Relaxed structures from a DFT study of N on Se's site in free-standing monolayer SnSe (puckered)

They can include metastable forms and reference structures, such as a clean host or a free molecule. Learned potentials proposed many of the starting structures, and made any amorphous part.

A slab (NSe49Sn50, charge +2, net moment 1 μB), relaxed in r2SCAN+rVV10:
100
Lattice="20.8404 0 0 0 22.4615 0 0 0 19" pbc="T T F"
Se 2.281 20.568 7.583
Sn 4.338 0.168 8.104
Sn 4.223 17.914 8.128
Sn 0.106 22.39 8.075
Sn -0.001 17.998 8.241
Sn 8.45 0.104 8.342
Sn 4.168 13.434 8.306
Sn 8.372 17.971 8.331
Sn 16.649 0.052 8.437
Sn 20.825 4.476 8.383
Sn 4.147 8.973 8.386
Sn 8.272 9 8.446
Sn 20.818 9.007 8.421
Sn 8.367 13.437 8.413
Sn 20.826 13.477 8.356
Sn 12.521 17.957 8.433
Se 6.333 20.727 8.441
Sn 12.549 22.457 8.438
Sn 4.051 4.479 8.452
Sn 16.699 4.487 8.521
Sn 8.358 4.559 8.47
Sn 12.525 4.606 8.48
Sn 12.505 8.984 8.542
Sn 16.7 9.044 8.476
Sn 12.521 13.535 8.487
Sn 16.659 13.534 8.501
Se 2.089 16.14 8.497
Sn 16.683 18.061 8.526
Se 1.975 2.54 8.594
Se 6.202 2.628 8.578
Se 2.056 7.129 8.631
Se 2.07 11.586 8.582
Se 6.259 11.588 8.603
Se 6.275 16.073 8.553
Se 10.409 16.097 8.634
Se 10.44 20.616 8.628
Se 18.727 20.656 8.57
Se 18.822 2.539 8.73
Se 10.455 2.718 8.678
Se 14.566 2.708 8.706
Se 6.214 7.073 8.675
Se 10.376 7.098 8.709
Se 14.644 7.086 8.724
Se 18.723 7.147 8.71
Se 10.445 11.545 8.67
Se 18.732 11.629 8.672
Se 14.584 16.086 8.657
Se 18.819 16.172 8.673
Se 14.615 20.589 8.706
Se 14.589 11.64 8.751
Sn 2.173 20.51 10.149
N 0.632 22.023 10.188
Se 3.851 0.073 10.845
Se 4.059 18.631 10.759
Se 0.327 18.745 10.9
Se 8.347 0.474 11.031
Sn 1.43 1.427 11.045
Se 0.056 13.886 11.027
Se 4.161 13.865 10.98
Se 8.276 18.395 10.99
Se 12.485 0.368 11.102
Se 16.615 0.492 11.119
Se 4.082 4.825 11.113
Se 0.015 4.895 11.059
Se 0.002 9.384 11.106
Se 4.154 9.365 11.068
Se 8.308 9.378 11.119
Se 8.302 13.857 11.096
Se 12.473 13.883 11.141
Se 12.475 18.34 11.112
Sn 6.276 20.341 11.13
Sn 19.656 21.068 11.094
Sn 6.385 2.434 11.24
Se 8.2 4.761 11.176
Se 16.785 4.768 11.234
Se 12.484 4.963 11.18
Se 12.515 9.296 11.232
Se 16.677 9.419 11.16
Se 16.745 13.96 11.18
Sn 6.255 15.736 11.225
Sn 2.124 15.757 11.193
Se 16.65 18.264 11.173
Sn 10.472 2.273 11.35
Sn 6.11 6.716 11.349
Sn 2.061 6.757 11.311
Sn 6.231 11.248 11.286
Sn 2.085 11.268 11.263
Sn 10.408 11.27 11.339
Sn 18.777 11.284 11.347
Sn 10.44 15.737 11.323
Sn 18.806 15.802 11.343
Sn 10.415 20.225 11.309
Sn 14.515 2.267 11.385
Sn 18.522 2.484 11.389
Sn 10.382 6.78 11.375
Sn 14.557 6.816 11.381
Sn 18.849 6.761 11.377
Sn 14.593 11.268 11.417
Sn 14.694 15.936 11.359
Sn 14.657 20.137 11.395

A slab (NSe49Sn50, charge +1), relaxed in r2SCAN+rVV10:
100
Lattice="20.8404 0 0 0 22.4615 0 0 0 19" pbc="T T F"
Se 2.295 20.551 7.516
Sn 4.353 0.171 8.022
Sn 0.091 22.384 7.968
Sn 4.225 17.884 8.097
Sn 20.827 17.997 8.231
Sn 8.46 0.103 8.281
Sn 8.36 17.936 8.314
Sn 16.632 0.044 8.389
Sn 4.049 4.499 8.443
Sn 20.8 4.481 8.397
Sn 4.13 8.967 8.437
Sn 4.154 13.42 8.371
Sn 20.826 13.467 8.419
Sn 12.51 17.931 8.408
Se 6.337 20.747 8.409
Sn 12.543 22.435 8.381
Se 1.971 2.58 8.531
Sn 16.711 4.46 8.536
Sn 8.357 4.565 8.45
Sn 12.524 4.622 8.466
Sn 8.261 9.015 8.506
Sn 20.807 9.003 8.481
Sn 16.699 9.054 8.539
Sn 8.357 13.42 8.466
Sn 12.513 13.529 8.532
Se 2.077 16.148 8.518
Sn 16.672 18.041 8.5
Se 6.194 2.639 8.566
Sn 12.509 8.989 8.6
Sn 16.659 13.533 8.553
Se 6.269 16.046 8.6
Se 10.43 20.611 8.607
Se 18.716 20.668 8.552
Se 10.456 2.742 8.676
Se 14.555 2.727 8.717
Se 2.04 7.125 8.712
Se 6.208 7.088 8.733
Se 10.445 11.535 8.75
Se 2.06 11.581 8.696
Se 6.243 11.586 8.703
Se 10.394 16.086 8.686
Se 14.577 16.077 8.701
Se 18.82 16.172 8.711
Se 14.603 20.584 8.701
Se 18.846 2.501 8.779
Se 10.368 7.119 8.75
Se 14.654 7.091 8.774
Se 18.709 7.159 8.785
Se 14.586 11.646 8.823
Se 18.73 11.635 8.767
Sn 2.177 20.532 10.069
N 0.636 22.048 10.083
Se 4.055 18.657 10.706
Se 3.849 0.099 10.76
Se 0.33 18.795 10.872
Se 12.473 0.362 11.043
Se 8.351 0.475 10.969
Sn 1.425 1.446 10.952
Se 4.144 13.886 11.026
Se 8.257 18.414 10.958
Sn 19.675 21.131 11.032
Se 16.585 0.476 11.076
Se 4.073 4.801 11.108
Se 0.002 4.873 11.074
Se 4.147 9.354 11.105
Se 0.058 13.912 11.073
Se 8.3 13.852 11.134
Se 12.46 18.347 11.074
Se 16.648 18.282 11.142
Sn 6.267 20.359 11.09
Sn 6.384 2.423 11.213
Se 16.781 4.741 11.24
Se 8.198 4.755 11.154
Se 12.476 4.966 11.167
Se 8.301 9.383 11.172
Se 16.669 9.432 11.214
Se 20.826 9.378 11.153
Se 12.47 13.903 11.172
Se 16.745 13.986 11.217
Sn 2.119 15.782 11.215
Sn 10.469 2.264 11.331
Se 12.524 9.285 11.284
Sn 6.253 15.728 11.268
Sn 10.402 20.226 11.281
Sn 14.497 2.248 11.378
Sn 18.5 2.444 11.425
Sn 2.051 6.721 11.386
Sn 6.097 6.689 11.396
Sn 18.841 6.728 11.442
Sn 10.368 6.764 11.405
Sn 14.55 6.8 11.423
Sn 2.077 11.239 11.376
Sn 6.213 11.233 11.387
Sn 10.403 11.259 11.416
Sn 18.776 11.277 11.439
Sn 10.436 15.738 11.375
Sn 18.809 15.818 11.376
Sn 14.695 15.956 11.4
Sn 14.644 20.136 11.378
Sn 14.589 11.266 11.484

A slab (NSe49Sn50, charge +1), relaxed in r2SCAN+rVV10:
100
Lattice="20.8404 0 0 0 22.4615 0 0 0 19" pbc="T T F"
Se 18.698 2.808 7.578
Sn 0.151 0.046 7.935
Sn 0.138 4.675 8.015
Sn 16.5 4.677 8.011
Sn 12.434 4.506 8.233
Sn 16.658 9.086 8.215
Sn 20.831 9.087 8.207
Sn 4.208 22.375 8.191
Sn 16.759 0.01 8.316
Sn 4.215 4.543 8.258
Sn 8.303 4.501 8.26
Se 18.777 7.17 8.34
Sn 4.2 9.036 8.318
Sn 8.352 9.025 8.317
Sn 12.47 9.038 8.26
Sn -0.002 13.546 8.315
Sn 4.167 13.515 8.321
Sn 16.671 13.549 8.323
Sn 0.041 17.927 8.343
Sn 4.21 17.941 8.327
Sn 8.365 22.442 8.306
Sn 12.551 0.054 8.393
Se 2.108 2.685 8.356
Se 14.566 7.185 8.443
Sn 8.326 13.405 8.352
Sn 12.536 13.518 8.37
Sn 12.49 17.933 8.41
Sn 8.373 17.997 8.386
Se 6.228 2.635 8.53
Se 10.389 2.635 8.534
Se 14.616 2.647 8.465
Se 1.992 7.098 8.484
Se 10.463 7.081 8.529
Se 6.248 7.165 8.532
Se 6.229 11.44 8.532
Se 10.413 11.604 8.546
Se 2.104 11.661 8.534
Se 18.741 11.652 8.529
Se 2.174 16.005 8.531
Sn 16.681 18.006 8.477
Se 6.296 20.532 8.544
Se 14.622 11.607 8.558
Se 10.42 16.04 8.64
Se 6.305 16.138 8.624
Se 14.562 16.096 8.611
Se 18.757 16.101 8.61
Se 2.05 20.608 8.603
Se 18.889 20.674 8.593
Se 10.478 20.644 8.652
Se 14.696 20.707 8.793
N 20.705 0.769 10.029
Sn 19.225 2.256 9.974
Se 20.43 4.414 10.747
Se 16.688 4.919 10.693
Se 4.117 0.328 10.823
Sn 1.674 1.869 10.904
Se 12.56 4.83 10.925
Se 4.132 4.944 10.93
Se 8.314 4.902 10.928
Se 16.729 9.295 10.907
Se 12.537 9.364 10.935
Se 20.825 9.439 10.88
Se 8.285 0.401 10.968
Se 12.509 0.554 11.034
Se 17.325 0.848 10.983
Sn 18.667 6.796 10.986
Se 4.033 9.238 11.02
Se 8.389 9.33 10.995
Se 8.292 13.727 11.032
Se 4.24 13.787 10.977
Se 12.515 13.778 11.033
Se 0.012 13.854 10.989
Se 16.682 13.891 10.995
Se 0.129 18.162 10.986
Se 4.19 18.345 11.011
Se 8.368 18.402 11.048
Sn 19.669 21.512 11.033
Sn 14.41 2.589 11.141
Sn 14.62 6.784 11.106
Sn 2.249 6.955 11.131
Se 16.628 18.213 11.129
Se 12.486 18.341 11.085
Sn 6.136 2.221 11.192
Sn 10.337 2.301 11.225
Sn 6.247 6.769 11.211
Sn 10.343 6.792 11.183
Sn 6.287 11.243 11.197
Sn 14.612 11.227 11.214
Sn 2.021 11.314 11.204
Sn 10.489 11.267 11.23
Sn 18.753 11.278 11.193
Sn 2.021 15.831 11.228
Sn 6.26 20.271 11.234
Sn 10.451 15.597 11.298
Sn 6.239 15.654 11.285
Sn 18.768 15.764 11.285
Sn 14.717 15.868 11.306
Sn 2.073 20.073 11.265
Sn 10.416 20.261 11.32
Sn 14.647 20.06 11.422

A slab (NSe49Sn50, charge +1), relaxed in r2SCAN+rVV10:
100
Lattice="20.8404 0 0 0 22.4615 0 0 0 19" pbc="T T F"
Sn 8.319 0.042 8.017
Sn 12.524 0.04 8.019
Sn 0.002 4.487 7.991
Sn 8.316 8.943 8.005
Sn 12.528 8.938 8.005
Sn -0.001 9.017 8.018
Sn 4.16 9.006 8.001
Sn 16.682 9.006 8.001
Sn 0 13.49 7.983
Sn 4.187 13.488 7.964
Sn 8.347 13.519 7.955
Sn 12.496 13.521 7.956
Sn 16.654 13.489 7.966
Sn 0 17.947 7.972
Sn 4.114 18.052 8.02
Sn 8.322 18.076 7.979
Sn 12.519 18.076 7.981
Sn 16.728 18.053 8.022
Sn 4.14 0.108 8.064
Sn 16.7 0.104 8.061
Sn 4.135 4.486 8.109
Sn 8.331 4.508 8.072
Sn 12.514 4.51 8.074
Sn 16.71 4.487 8.121
Se 6.217 7.075 8.244
Se 10.423 7.077 8.248
Se 14.631 7.068 8.244
Se 2.096 11.624 8.22
Se 6.288 11.628 8.217
Se 10.423 11.647 8.177
Se 14.553 11.631 8.22
Se 18.745 11.624 8.222
Se 2.087 16.098 8.224
Se 18.754 16.098 8.226
Se 6.186 16.222 8.192
Se 10.419 16.195 8.175
Se 14.657 16.222 8.194
Se 6.207 20.639 8.225
Se 10.423 20.643 8.236
Se 14.633 20.635 8.227
Se 1.985 2.539 8.296
Se 18.862 2.531 8.292
Se 6.205 2.643 8.297
Se 10.421 2.641 8.279
Se 14.64 2.646 8.3
Se 2.09 7.158 8.282
Se 18.749 7.158 8.284
Se 1.907 20.822 8.278
Se 18.933 20.822 8.285
Sn -0.002 0.275 8.622
N 0.003 0.849 10.584
Se 4.196 13.871 10.637
Se 8.34 13.947 10.622
Se 12.501 13.95 10.623
Se 16.647 13.872 10.639
Se 0.002 18.324 10.64
Se 4.099 0.357 10.729
Se 8.304 0.401 10.689
Se 12.538 0.401 10.69
Se 16.742 0.357 10.726
Se -0.001 4.908 10.659
Se 8.322 4.866 10.738
Se 12.521 4.866 10.741
Se 0.001 9.404 10.687
Se 4.196 9.398 10.673
Se 8.352 9.36 10.664
Se 12.494 9.358 10.663
Se 16.645 9.399 10.673
Se 0.002 13.859 10.661
Se 8.306 18.409 10.652
Se 12.535 18.407 10.655
Se 4.066 18.467 10.69
Se 16.775 18.466 10.693
Se 4.128 4.86 10.757
Se 16.717 4.858 10.767
Sn 10.423 11.237 10.844
Sn 10.42 15.854 10.842
Sn 10.421 2.255 10.947
Sn 6.213 6.726 10.931
Sn 10.422 6.739 10.936
Sn 14.631 6.725 10.933
Sn 2.098 11.267 10.892
Sn 6.266 11.27 10.888
Sn 14.576 11.268 10.891
Sn 18.743 11.268 10.893
Sn 2.087 15.73 10.895
Sn 18.755 15.729 10.897
Sn 6.255 15.782 10.855
Sn 14.586 15.784 10.858
Sn 6.21 20.33 10.905
Sn 10.42 20.255 10.909
Sn 14.633 20.328 10.907
Sn 1.721 2.043 11.045
Sn 19.119 2.046 11.042
Sn 6.171 2.246 10.979
Sn 14.67 2.245 10.981
Sn 2.073 6.766 10.954
Sn 18.768 6.765 10.957
Sn 2.011 20.275 10.959
Sn 18.831 20.271 10.965

A slab (NSe49Sn50, net moment 1 μB), relaxed in r2SCAN+rVV10:
100
Lattice="20.8404 0 0 0 22.4615 0 0 0 19" pbc="T T F"
Sn 4.155 0.05 8.041
Sn 16.688 0.051 8.044
Sn 0.001 4.471 7.988
Sn 0 17.964 8.031
Sn 8.331 0.031 8.066
Sn 12.515 0.031 8.066
Sn 4.144 4.492 8.073
Sn 8.325 4.508 8.096
Sn 12.52 4.508 8.097
Sn 16.701 4.492 8.076
Sn 0.002 9.017 8.08
Sn 4.17 9.013 8.082
Sn 8.335 8.987 8.098
Sn 12.51 8.986 8.099
Sn 16.674 9.013 8.084
Sn 0.001 13.499 8.081
Sn 4.183 13.503 8.08
Sn 8.341 13.534 8.093
Sn 12.503 13.533 8.094
Sn 16.661 13.502 8.08
Sn 4.131 18.04 8.1
Sn 8.329 18.044 8.077
Sn 12.514 18.042 8.076
Sn 16.711 18.038 8.098
Se 2.065 2.612 8.306
Se 6.226 2.635 8.321
Se 14.618 2.635 8.322
Se 18.779 2.613 8.307
Se 10.422 2.65 8.321
Se 6.249 7.135 8.337
Se 10.422 7.112 8.346
Se 14.596 7.133 8.338
Se 2.09 7.162 8.333
Se 18.755 7.161 8.331
Se 2.094 11.643 8.334
Se 6.277 11.645 8.346
Se 14.567 11.644 8.347
Se 18.75 11.642 8.335
Se 10.422 11.677 8.334
Se 2.091 16.115 8.322
Se 18.751 16.114 8.324
Se 6.206 16.198 8.33
Se 10.422 16.163 8.317
Se 14.637 16.197 8.331
Se 6.241 20.62 8.289
Se 10.422 20.631 8.319
Se 14.603 20.62 8.291
Se 1.987 20.725 8.305
Se 18.855 20.724 8.309
Sn 0 0.192 8.404
N 0 0.785 10.381
Se 4.114 0.348 10.696
Se 16.73 0.348 10.699
Se 8.313 0.412 10.729
Se 12.531 0.412 10.73
Se 0.004 4.872 10.656
Se 4.144 4.86 10.734
Se 16.705 4.857 10.738
Se 0.002 9.396 10.747
Se 0.001 13.884 10.749
Se 4.181 13.892 10.745
Se 16.663 13.891 10.746
Se 0.002 18.353 10.69
Se 8.315 18.414 10.739
Se 12.527 18.412 10.738
Se 8.321 4.865 10.762
Se 12.523 4.864 10.763
Se 4.18 9.391 10.751
Se 8.353 9.383 10.76
Se 12.491 9.383 10.761
Se 16.664 9.389 10.753
Se 8.331 13.944 10.756
Se 12.513 13.944 10.757
Se 4.083 18.472 10.765
Se 16.759 18.471 10.763
Sn 1.693 1.963 10.969
Sn 19.15 1.961 10.972
Sn 6.165 2.243 10.989
Sn 14.68 2.243 10.989
Sn 10.423 2.264 10.986
Sn 2.073 6.718 10.991
Sn 6.21 6.717 11.004
Sn 10.423 6.723 11.012
Sn 14.637 6.715 11.005
Sn 18.774 6.719 10.99
Sn 2.09 11.253 10.999
Sn 6.258 11.252 11.008
Sn 10.422 11.253 10.995
Sn 14.586 11.251 11.009
Sn 18.754 11.252 11
Sn 2.082 15.752 10.991
Sn 6.248 15.783 10.992
Sn 10.421 15.831 10.983
Sn 14.596 15.783 10.993
Sn 18.761 15.751 10.993
Sn 2.019 20.295 10.978
Sn 6.213 20.328 10.969
Sn 10.421 20.262 10.989
Sn 14.628 20.326 10.971
Sn 18.821 20.293 10.981

A slab (NSe49Sn50, net moment 1 μB), relaxed in r2SCAN+rVV10:
100
Lattice="20.8404 0 0 0 22.4615 0 0 0 19" pbc="T T F"
Se 2.333 20.468 7.687
Sn 4.325 0.04 7.957
Sn 0.157 22.378 8.007
Sn 4.24 17.906 8.054
Sn 20.813 18.041 8.149
Sn 8.414 0.063 8.184
Sn 4.147 13.482 8.231
Sn 8.407 17.911 8.17
Sn 12.535 0.023 8.281
Sn 16.649 0.089 8.296
Sn 4.064 4.476 8.327
Sn 20.838 4.459 8.282
Sn 8.321 4.568 8.307
Sn 12.474 4.629 8.34
Sn 4.141 8.995 8.294
Sn 8.269 9.043 8.346
Sn 20.829 9.015 8.346
Sn 8.361 13.461 8.315
Sn 20.829 13.504 8.275
Sn 12.539 17.957 8.272
Se 6.344 20.646 8.325
Se 6.226 2.671 8.428
Sn 16.686 4.519 8.409
Sn 12.494 9.04 8.441
Sn 16.706 9.022 8.39
Sn 12.552 13.501 8.361
Sn 16.687 13.549 8.389
Se 6.369 15.98 8.388
Se 2.059 16.173 8.396
Sn 16.686 18.07 8.379
Se 1.999 2.555 8.486
Se 10.423 2.723 8.545
Se 2.066 11.622 8.537
Se 6.239 11.643 8.529
Se 10.461 16.077 8.521
Se 14.604 16.108 8.541
Se 18.791 16.171 8.525
Se 10.446 20.63 8.467
Se 18.722 20.713 8.512
Se 18.841 2.536 8.605
Se 14.538 2.758 8.584
Se 2.065 7.147 8.566
Se 6.207 7.114 8.578
Se 14.674 7.069 8.62
Se 18.75 7.146 8.636
Se 10.386 7.194 8.606
Se 10.5 11.51 8.555
Se 14.636 11.644 8.649
Se 18.749 11.645 8.598
Se 14.606 20.632 8.574
N 0.606 22.111 10.121
Sn 2.127 20.477 10.315
Se 4.068 0.251 10.682
Se 4.226 18.375 10.694
Se 8.335 18.366 10.821
Se 0.143 18.661 10.795
Se 8.296 0.425 10.859
Se 12.447 0.403 10.94
Sn 1.518 1.459 10.948
Se 0.044 13.936 10.922
Se 4.151 13.951 10.881
Se 12.481 18.368 10.936
Se 16.578 0.529 10.972
Se 4.109 4.815 10.986
Se 8.249 4.847 10.986
Se 0.038 4.884 10.953
Se 12.434 4.991 11.026
Se 0.01 9.403 11.012
Se 4.154 9.403 10.954
Se 8.295 9.438 11.005
Se 8.368 13.821 10.978
Se 12.519 13.881 10.999
Se 16.751 13.994 11.05
Se 16.64 18.295 11.024
Sn 6.261 20.227 11.003
Sn 19.647 21.138 11.012
Sn 6.16 2.235 11.064
Se 16.805 4.743 11.113
Se 12.589 9.309 11.122
Se 16.705 9.426 11.054
Sn 2.105 15.842 11.085
Sn 6.26 15.792 11.061
Sn 10.411 20.235 11.134
Sn 10.372 2.27 11.196
Sn 14.468 2.303 11.243
Sn 2.084 6.735 11.234
Sn 6.141 6.708 11.242
Sn 2.086 11.282 11.212
Sn 6.214 11.289 11.211
Sn 10.403 11.318 11.22
Sn 10.471 15.705 11.205
Sn 18.815 15.85 11.193
Sn 14.718 15.956 11.236
Sn 14.639 20.163 11.239
Sn 18.514 2.49 11.251
Sn 18.852 6.728 11.293
Sn 10.291 6.782 11.266
Sn 14.462 6.878 11.264
Sn 14.626 11.276 11.313
Sn 18.79 11.295 11.266

A slab (NSe49Sn50, net moment 1 μB), relaxed in r2SCAN+rVV10:
100
Lattice="20.8404 0 0 0 22.4615 0 0 0 19" pbc="T T F"
Sn 4.161 0.034 8.033
Sn 20.81 0.111 8.003
Sn 0.025 4.492 8.02
Sn 0.003 13.537 8.043
Sn 8.342 13.478 8.045
Sn 0.027 18.046 7.982
Sn 4.18 18.026 8.036
Sn 16.667 22.426 8.004
Sn 12.521 0.049 8.109
Sn 8.346 0.065 8.1
Se 18.743 2.667 8.094
Sn 8.312 4.547 8.146
Sn 12.511 4.539 8.119
Sn 16.669 4.558 8.068
Sn 0.004 9.032 8.079
Sn 4.166 9.008 8.094
Sn 8.317 8.999 8.116
Sn 12.505 9.026 8.107
Sn 16.682 9.037 8.084
Sn 4.177 13.51 8.051
Sn 12.515 13.539 8.08
Sn 16.676 13.561 8.068
Sn 8.346 18.024 8.076
Sn 12.5 17.983 8.052
Sn 16.705 18.054 8.119
Sn 4.087 4.457 8.202
Se 2.114 16.141 8.224
Se 14.572 16.118 8.234
Se 18.793 16.157 8.237
Se 6.227 2.657 8.334
Se 10.417 2.674 8.325
Se 14.6 2.661 8.281
Se 6.215 7.1 8.345
Se 10.422 7.137 8.343
Se 2.08 7.156 8.313
Se 14.597 7.153 8.325
Se 18.763 7.156 8.294
Se 2.09 11.644 8.264
Se 6.247 11.617 8.293
Se 10.406 11.604 8.261
Se 14.606 11.664 8.292
Se 18.758 11.664 8.273
Se 10.4 16.118 8.267
Se 6.256 16.152 8.268
Se 6.273 20.635 8.266
Se 10.425 20.649 8.292
Se 14.568 20.593 8.271
Se 18.749 20.608 8.31
Se 2.079 20.657 8.273
Se 1.995 2.548 8.418
N 20.591 0.422 10.132
Se 0.053 18.454 10.627
Se 4.112 0.338 10.693
Se 16.722 0.358 10.659
Sn 19.026 1.999 10.699
Se 16.709 4.861 10.74
Se 20.835 4.863 10.697
Se 20.835 9.419 10.748
Se 0.019 13.917 10.708
Se 4.166 13.906 10.719
Se 8.332 13.871 10.718
Se 12.495 13.876 10.733
Se 16.71 13.964 10.735
Se 4.2 18.396 10.72
Se 8.34 18.408 10.739
Se 12.493 18.363 10.723
Se 8.322 0.42 10.766
Se 12.534 0.43 10.765
Se 4.122 4.854 10.848
Se 8.32 4.891 10.813
Se 12.528 4.889 10.79
Se 4.153 9.396 10.764
Se 8.336 9.388 10.776
Se 12.52 9.418 10.77
Se 16.683 9.42 10.751
Se 16.648 18.282 10.765
Sn 1.471 1.596 10.942
Sn 2.079 11.296 10.932
Sn 10.442 11.312 10.933
Sn 18.761 11.306 10.938
Sn 6.269 15.748 10.93
Sn 10.451 15.74 10.935
Sn 2.072 15.817 10.895
Sn 14.692 15.936 10.922
Sn 18.782 15.859 10.907
Sn 2.162 20.198 10.929
Sn 6.27 20.323 10.945
Sn 19.46 21.057 10.891
Sn 6.152 2.246 10.997
Sn 10.44 2.28 10.996
Sn 14.669 2.281 10.951
Sn 2.048 6.731 10.977
Sn 6.197 6.743 11.018
Sn 14.643 6.746 10.989
Sn 18.786 6.731 10.957
Sn 10.417 6.761 11.009
Sn 6.252 11.259 10.961
Sn 14.598 11.31 10.956
Sn 14.669 20.17 10.953
Sn 10.436 20.262 10.964

A slab (NSe49Sn50, net moment 1 μB), relaxed in r2SCAN+rVV10:
100
Lattice="20.8404 0 0 0 22.4615 0 0 0 19" pbc="T T F"
Sn 4.165 0.034 8.032
Sn 20.809 0.11 8
Sn 0.029 4.488 8.014
Sn 0.027 18.042 7.99
Sn 16.66 22.423 7.997
Sn 12.518 0.043 8.11
Sn 8.346 0.059 8.104
Se 18.745 2.666 8.084
Sn 8.312 4.546 8.137
Sn 12.508 4.538 8.109
Sn 16.668 4.557 8.058
Sn 0.004 9.03 8.075
Sn 4.166 9.01 8.09
Sn 8.315 9.001 8.114
Sn 12.504 9.028 8.106
Sn 16.684 9.035 8.081
Sn 0.002 13.537 8.053
Sn 4.175 13.512 8.061
Sn 8.342 13.482 8.06
Sn 12.515 13.542 8.092
Sn 16.677 13.56 8.078
Sn 4.18 18.026 8.052
Sn 8.345 18.022 8.094
Sn 12.501 17.979 8.067
Sn 16.704 18.054 8.138
Sn 4.084 4.451 8.195
Se 2.112 16.139 8.236
Se 14.572 16.116 8.249
Se 6.228 2.656 8.33
Se 10.416 2.671 8.319
Se 14.596 2.661 8.272
Se 6.214 7.1 8.34
Se 10.421 7.14 8.34
Se 2.08 7.158 8.308
Se 14.596 7.154 8.319
Se 18.764 7.152 8.288
Se 2.089 11.645 8.27
Se 6.245 11.621 8.301
Se 10.405 11.607 8.27
Se 14.607 11.665 8.298
Se 18.758 11.664 8.279
Se 10.4 16.114 8.281
Se 6.253 16.151 8.285
Se 18.793 16.156 8.251
Se 6.275 20.63 8.271
Se 10.424 20.643 8.301
Se 14.565 20.586 8.272
Se 18.742 20.604 8.294
Se 2.083 20.654 8.261
Se 1.993 2.54 8.422
N 20.587 0.413 10.126
Se 16.718 0.361 10.649
Se 0.049 18.466 10.631
Se 4.114 0.339 10.691
Sn 19.026 1.996 10.689
Se -0.002 4.858 10.691
Se 16.709 4.856 10.731
Se 20.835 9.412 10.747
Se 0.018 13.915 10.719
Se 4.163 13.905 10.732
Se 8.331 13.87 10.734
Se 12.498 13.877 10.747
Se 16.712 13.961 10.745
Se 4.193 18.404 10.735
Se 12.494 18.363 10.735
Se 8.323 0.421 10.767
Se 12.531 0.43 10.764
Se 4.122 4.851 10.841
Se 8.32 4.887 10.805
Se 12.528 4.886 10.781
Se 4.153 9.391 10.763
Se 8.335 9.384 10.776
Se 12.52 9.413 10.771
Se 16.684 9.414 10.75
Se 16.648 18.285 10.782
Se 8.339 18.407 10.755
Sn 1.465 1.583 10.944
Sn 14.666 2.283 10.942
Sn 18.788 6.724 10.95
Sn 2.078 11.289 10.936
Sn 10.44 11.305 10.939
Sn 18.761 11.299 10.942
Sn 6.269 15.746 10.947
Sn 2.073 15.814 10.908
Sn 14.691 15.93 10.938
Sn 18.783 15.854 10.922
Sn 2.157 20.214 10.92
Sn 19.444 21.051 10.881
Sn 6.154 2.248 10.994
Sn 10.439 2.282 10.991
Sn 2.049 6.73 10.969
Sn 6.196 6.739 11.01
Sn 14.643 6.743 10.981
Sn 10.416 6.758 11.004
Sn 6.252 11.255 10.966
Sn 14.598 11.304 10.96
Sn 10.452 15.74 10.95
Sn 14.67 20.172 10.959
Sn 6.268 20.327 10.954
Sn 10.436 20.26 10.975

A slab (NSe49Sn50, net moment 1 μB), relaxed in r2SCAN+rVV10:
100
Lattice="20.8404 0 0 0 22.4615 0 0 0 19" pbc="T T F"
Se 2.31 20.464 7.695
Sn 4.306 0.041 7.965
Sn 0.141 22.358 8.02
Sn 4.236 17.9 8.052
Sn 20.813 18.025 8.142
Sn 8.401 0.052 8.186
Sn 4.151 13.475 8.23
Sn 8.394 17.912 8.172
Sn 12.528 0.011 8.281
Sn 16.645 0.069 8.294
Sn 4.049 4.46 8.327
Sn 20.836 4.455 8.278
Sn 8.314 4.557 8.308
Sn 12.473 4.607 8.335
Sn 4.133 8.993 8.295
Sn 8.267 9.027 8.341
Sn 20.823 9.015 8.34
Sn 8.364 13.45 8.307
Sn 20.822 13.51 8.277
Sn 12.53 17.953 8.272
Se 6.327 20.64 8.325
Se 6.214 2.66 8.428
Sn 16.681 4.501 8.396
Sn 12.497 9.017 8.426
Sn 16.703 9.028 8.38
Sn 12.541 13.505 8.36
Sn 16.676 13.55 8.384
Se 6.353 15.982 8.39
Se 2.06 16.155 8.394
Sn 16.68 18.072 8.385
Se 1.984 2.542 8.494
Se 10.415 2.713 8.543
Se 2.06 11.622 8.531
Se 6.242 11.627 8.527
Se 10.45 16.077 8.524
Se 14.591 16.101 8.548
Se 18.781 16.164 8.53
Se 10.435 20.621 8.472
Se 18.712 20.688 8.524
Se 18.823 2.543 8.594
Se 14.537 2.738 8.577
Se 2.056 7.146 8.56
Se 6.198 7.11 8.569
Se 14.663 7.071 8.606
Se 18.741 7.146 8.622
Se 10.384 7.175 8.595
Se 10.486 11.514 8.559
Se 14.623 11.644 8.643
Se 18.74 11.649 8.596
Se 14.599 20.622 8.583
N 0.588 22.097 10.136
Sn 2.116 20.463 10.324
Se 4.054 0.244 10.689
Se 4.214 18.368 10.694
Se 8.322 18.359 10.823
Se 0.137 18.634 10.789
Se 8.284 0.418 10.861
Se 12.437 0.395 10.941
Se 0.025 4.884 10.947
Se 0.04 13.933 10.926
Se 4.153 13.933 10.881
Se 12.469 18.361 10.935
Se 16.575 0.52 10.968
Sn 1.5 1.444 10.957
Se 4.098 4.813 10.983
Se 8.241 4.841 10.985
Se 12.436 4.976 11.02
Se 0.002 9.403 11.006
Se 4.149 9.401 10.954
Se 8.297 9.416 11.001
Se 16.694 9.426 11.044
Se 8.356 13.826 10.97
Se 12.504 13.873 11
Se 16.74 13.987 11.046
Se 16.631 18.288 11.03
Sn 6.244 20.222 11.003
Sn 19.635 21.108 11.027
Sn 6.146 2.226 11.066
Se 16.792 4.745 11.103
Se 12.581 9.304 11.107
Sn 2.108 15.833 11.084
Sn 6.259 15.782 11.065
Sn 10.398 20.228 11.139
Sn 10.363 2.259 11.196
Sn 14.461 2.292 11.238
Sn 18.501 2.481 11.239
Sn 2.071 6.733 11.228
Sn 6.132 6.704 11.234
Sn 14.47 6.853 11.25
Sn 2.081 11.284 11.205
Sn 6.218 11.275 11.207
Sn 10.41 11.292 11.224
Sn 10.459 15.707 11.208
Sn 18.804 15.848 11.196
Sn 14.705 15.947 11.242
Sn 14.63 20.152 11.248
Sn 18.843 6.732 11.28
Sn 10.289 6.769 11.257
Sn 14.614 11.276 11.305
Sn 18.781 11.293 11.263
